Relaxed structures: I4/mmm In(001) on Cmcm Pd3S(001)

9 cells of In(001) on 5 of Pd3S(001), with [120] along [100]; the film is strained by +3.0% and −2.6% in the plane and +0.0% along its normal. The learned potential PET-MAD placed the film on the substrate, for up to three pairs of terminations. DFT then relaxed up to 6 Å on each side of the interface, with the rest of the substrate held and the rest of the film rigid, and the same atoms of each slab alone.

The interface (In45Pd60S20), relaxed in r2SCAN+rVV10:
125
Lattice="5.9574 4.3332 0 -10.8583 8.6664 0 0 0 35.84" pbc="T T F"
S -0.922 1.27 6.91
S -4.074 5.603 6.91
S 0.481 5.603 6.91
S -7.226 9.936 6.91
S -2.671 9.936 6.91
Pd 1.419 1.893 7.164
Pd -0.829 3.571 7.167
Pd 3.725 3.571 7.167
Pd -6.288 6.226 7.164
Pd -1.733 6.226 7.164
Pd 2.821 6.226 7.164
Pd -8.536 7.904 7.167
Pd -3.981 7.904 7.167
Pd 0.574 7.904 7.167
Pd -4.885 10.559 7.164
Pd -3.127 4.307 8.579
Pd 1.427 4.307 8.579
Pd -6.279 8.64 8.579
Pd -1.724 8.64 8.579
Pd -4.876 12.973 8.579
Pd 0.065 2.351 10.152
S -2.16 2.979 10.173
S 2.395 2.979 10.173
Pd -5.404 5.002 10.152
Pd -0.849 5.001 10.152
Pd 3.706 5.001 10.152
Pd -7.642 6.684 10.152
Pd -3.087 6.684 10.152
Pd 1.468 6.684 10.152
S -5.312 7.312 10.173
S -0.757 7.312 10.173
Pd -8.556 9.335 10.152
Pd -4.001 9.335 10.152
Pd -6.239 11.017 10.152
S -3.909 11.645 10.173
Pd 0 0 11.724
Pd -3.152 4.333 11.724
Pd 1.403 4.333 11.724
Pd -6.304 8.666 11.724
Pd -1.749 8.666 11.724
Pd 1.338 1.998 13.235
Pd -8.616 8.008 13.232
Pd 0.499 8.019 13.242
S -0.971 1.36 13.294
Pd -0.908 3.696 13.295
Pd 3.683 3.695 13.337
S -4.147 5.697 13.275
S 0.403 5.707 13.273
Pd -6.383 6.322 13.251
Pd -1.847 6.33 13.317
Pd 2.724 6.312 13.272
S -7.291 10.014 13.289
S -2.727 10.015 13.306
Pd -4.054 8.037 13.35
Pd -4.993 10.649 13.361
Pd -3.203 4.306 14.843
Pd 1.368 4.321 14.825
Pd -6.397 8.586 14.869
Pd -10.751 8.718 14.873
Pd -1.674 8.68 14.869
S -2.122 2.929 16.295
S 2.415 2.901 16.266
Pd 3.719 4.908 16.276
S -5.276 7.238 16.336
Pd -3.955 9.267 16.308
Pd -6.177 10.94 16.291
Pd -3.037 6.582 16.443
S -0.763 7.259 16.418
S -3.843 11.649 16.403
Pd -0.787 4.901 16.462
Pd 0.142 2.268 16.617
Pd -5.368 4.892 16.592
Pd -7.555 6.624 16.608
Pd 1.519 6.601 16.585
Pd -8.485 9.261 16.797
Pd -2.999 4.203 18.183
Pd 1.69 4.176 18.195
Pd -5.92 8.589 18.18
Pd -1.897 8.567 18.185
Pd -5.087 12.761 18.181
In 3.741 5.851 18.858
In -7.07 10.892 18.917
In -3.925 10.27 18.984
In -3.689 6.667 19.139
In 0.543 7.762 19.117
In -0.645 4.978 19.199
In 0.918 1.876 19.368
In -6.908 6.445 19.386
In -2.927 3.674 21.014
In -5.267 12.457 20.978
In 1.94 4.961 21.128
In -5.585 8.694 21.194
In -2.358 8.48 21.329
In -5.342 5.224 21.831
In -8.436 7.607 21.823
In 3.032 2.259 21.96
In -0.807 5.903 22.12
In -0.371 2.331 22.152
In -2.076 3.749 24.369
In 1.117 4.23 24.369
In 4.309 4.712 24.369
In -5.695 6.638 24.369
In -2.503 7.119 24.369
In 0.689 7.601 24.369
In -9.315 9.527 24.369
In -6.122 10.008 24.369
In -2.93 10.489 24.369
In -0.265 2.299 26.726
In 2.927 2.781 26.726
In -3.884 5.188 26.726
In -0.692 5.669 26.726
In 2.5 6.151 26.726
In -7.504 8.077 26.726
In -4.312 8.558 26.726
In -1.119 9.04 26.726
In -4.739 11.928 26.726
In -2.074 3.748 29.083
In 1.118 4.229 29.083
In 4.31 4.71 29.083
In -5.694 6.636 29.083
In -2.502 7.118 29.083
In 0.691 7.599 29.083
In -9.313 9.525 29.083
In -6.121 10.007 29.083
In -2.929 10.488 29.083

The strained slab of I4/mmm In(001) alone (In45), relaxed in r2SCAN+rVV10:
45
Lattice="5.9574 4.3332 0 -10.8583 8.6664 0 0 0 23.04" pbc="T T F"
In -2.232 3.783 6.821
In 0.958 4.253 6.825
In 4.143 4.763 6.827
In -5.855 6.679 6.812
In -2.652 7.14 6.811
In 0.536 7.642 6.825
In -9.468 9.558 6.822
In -6.268 10.039 6.823
In -3.084 10.516 6.832
In -0.418 2.333 9.185
In 2.781 2.822 9.172
In -4.048 5.228 9.177
In -0.854 5.704 9.177
In 2.336 6.197 9.184
In -7.659 8.125 9.18
In -4.468 8.577 9.184
In -1.281 9.077 9.177
In -4.892 11.965 9.178
In -2.221 3.787 11.514
In 0.971 4.268 11.514
In 4.164 4.749 11.514
In -5.84 6.675 11.514
In -2.648 7.157 11.514
In 0.544 7.638 11.514
In -9.46 9.564 11.514
In -6.267 10.046 11.514
In -3.075 10.527 11.514
In -0.41 2.337 13.871
In 2.782 2.818 13.871
In -4.03 5.226 13.871
In -0.837 5.707 13.871
In 2.355 6.189 13.871
In -7.649 8.114 13.871
In -4.457 8.596 13.871
In -1.264 9.077 13.871
In -4.884 11.966 13.871
In -2.22 3.785 16.229
In 0.973 4.267 16.229
In 4.165 4.748 16.229
In -5.839 6.674 16.229
In -2.647 7.155 16.229
In 0.545 7.637 16.229
In -9.459 9.563 16.229
In -6.266 10.044 16.229
In -3.074 10.526 16.229

The interface (In45Pd60S20), relaxed in r2SCAN+rVV10:
125
Lattice="5.9574 4.3332 0 -10.8583 8.6664 0 0 0 35.84" pbc="T T F"
Pd -3.06 4.212 6.616
Pd 1.495 4.212 6.616
Pd -6.212 8.545 6.616
Pd -1.657 8.545 6.616
Pd -4.809 12.878 6.616
S -0.963 1.329 7.932
S -4.115 5.662 7.932
S 0.44 5.662 7.932
S -7.267 9.995 7.932
S -2.712 9.995 7.932
Pd 1.386 1.92 8.079
Pd -0.847 3.608 8.08
Pd 3.707 3.608 8.08
Pd -6.32 6.253 8.079
Pd -1.765 6.253 8.079
Pd 2.789 6.253 8.079
Pd -8.554 7.942 8.08
Pd -3.999 7.942 8.08
Pd 0.556 7.942 8.08
Pd -4.917 10.586 8.079
Pd -3.142 4.323 9.585
Pd 1.413 4.323 9.585
Pd -6.293 8.657 9.585
Pd -1.739 8.657 9.585
Pd -4.891 12.99 9.585
Pd 0.067 2.349 11.153
S -2.156 2.972 11.161
S 2.398 2.972 11.161
Pd -5.405 4.995 11.153
Pd -0.85 4.995 11.153
Pd 3.705 4.995 11.153
Pd -7.639 6.683 11.153
Pd -3.085 6.683 11.153
Pd 1.47 6.683 11.153
S -5.308 7.305 11.161
S -0.754 7.305 11.161
Pd -8.556 9.329 11.153
Pd -4.002 9.329 11.153
Pd -6.236 11.016 11.153
S -3.905 11.638 11.161
Pd 0 0 12.715
Pd -3.152 4.333 12.715
Pd 1.403 4.333 12.715
Pd -6.304 8.666 12.715
Pd -1.749 8.666 12.715
Pd 1.332 2.002 14.22
Pd -0.924 3.692 14.238
S 0.39 5.719 14.245
Pd -6.367 6.318 14.176
Pd -8.626 8.013 14.233
Pd 0.516 8.02 14.233
S -7.296 10.033 14.247
S -0.946 1.351 14.327
Pd 3.687 3.71 14.338
S -4.135 5.682 14.288
Pd -1.848 6.345 14.337
Pd 2.728 6.308 14.29
Pd -4.038 8.044 14.32
S -2.714 10.018 14.317
Pd -4.989 10.664 14.361
Pd 1.272 4.324 15.81
Pd -6.407 8.582 15.793
Pd -3.159 4.291 15.865
Pd -10.711 8.718 15.924
Pd -1.584 8.76 15.887
Pd 3.659 4.94 17.146
S 2.392 2.856 17.16
Pd -2.982 6.705 17.18
S -5.269 7.196 17.204
S -2.116 2.908 17.34
Pd -4.043 9.296 17.258
Pd -6.192 11.023 17.298
S -0.693 7.286 17.439
Pd 1.541 6.684 17.547
S -3.849 11.608 17.517
Pd -8.466 9.237 17.605
Pd -0.836 4.888 17.683
Pd -7.539 6.586 17.83
Pd -5.209 4.951 18.086
Pd 0.06 2.162 18.264
In 1.496 4.445 19.116
In -6.169 9.052 19.15
In -2.385 8.69 19.264
In 4.916 4.206 19.382
In -2.97 5.724 19.656
In 1.276 7.478 20.186
In -9.166 9.72 20.205
In -1.304 3.338 20.313
In -6.142 6.217 20.325
In -4.539 11.054 21.248
In 2.971 5.242 21.73
In -4.427 8.123 22.048
In -0.153 5.492 22.212
In -1.204 8.448 22.25
In -7.839 7.726 22.317
In -7.417 10.978 22.341
In -0.023 1.951 22.623
In -3.67 4.916 22.554
In -1.823 3.431 24.701
In 1.369 3.912 24.701
In 4.562 4.394 24.701
In -5.442 6.32 24.701
In -2.25 6.801 24.701
In 0.942 7.283 24.701
In -9.062 9.209 24.701
In -5.869 9.69 24.701
In -2.677 10.171 24.701
In -0.012 1.981 27.058
In 3.18 2.463 27.058
In -3.632 4.87 27.058
In -0.439 5.351 27.058
In 2.753 5.833 27.058
In -7.251 7.759 27.058
In -4.059 8.24 27.058
In -0.866 8.722 27.058
In -4.486 11.611 27.058
In -1.822 3.43 29.416
In 1.371 3.911 29.416
In 4.563 4.392 29.416
In -5.441 6.318 29.416
In -2.249 6.8 29.416
In 0.943 7.281 29.416
In -9.06 9.207 29.416
In -5.868 9.689 29.416
In -2.676 10.17 29.416
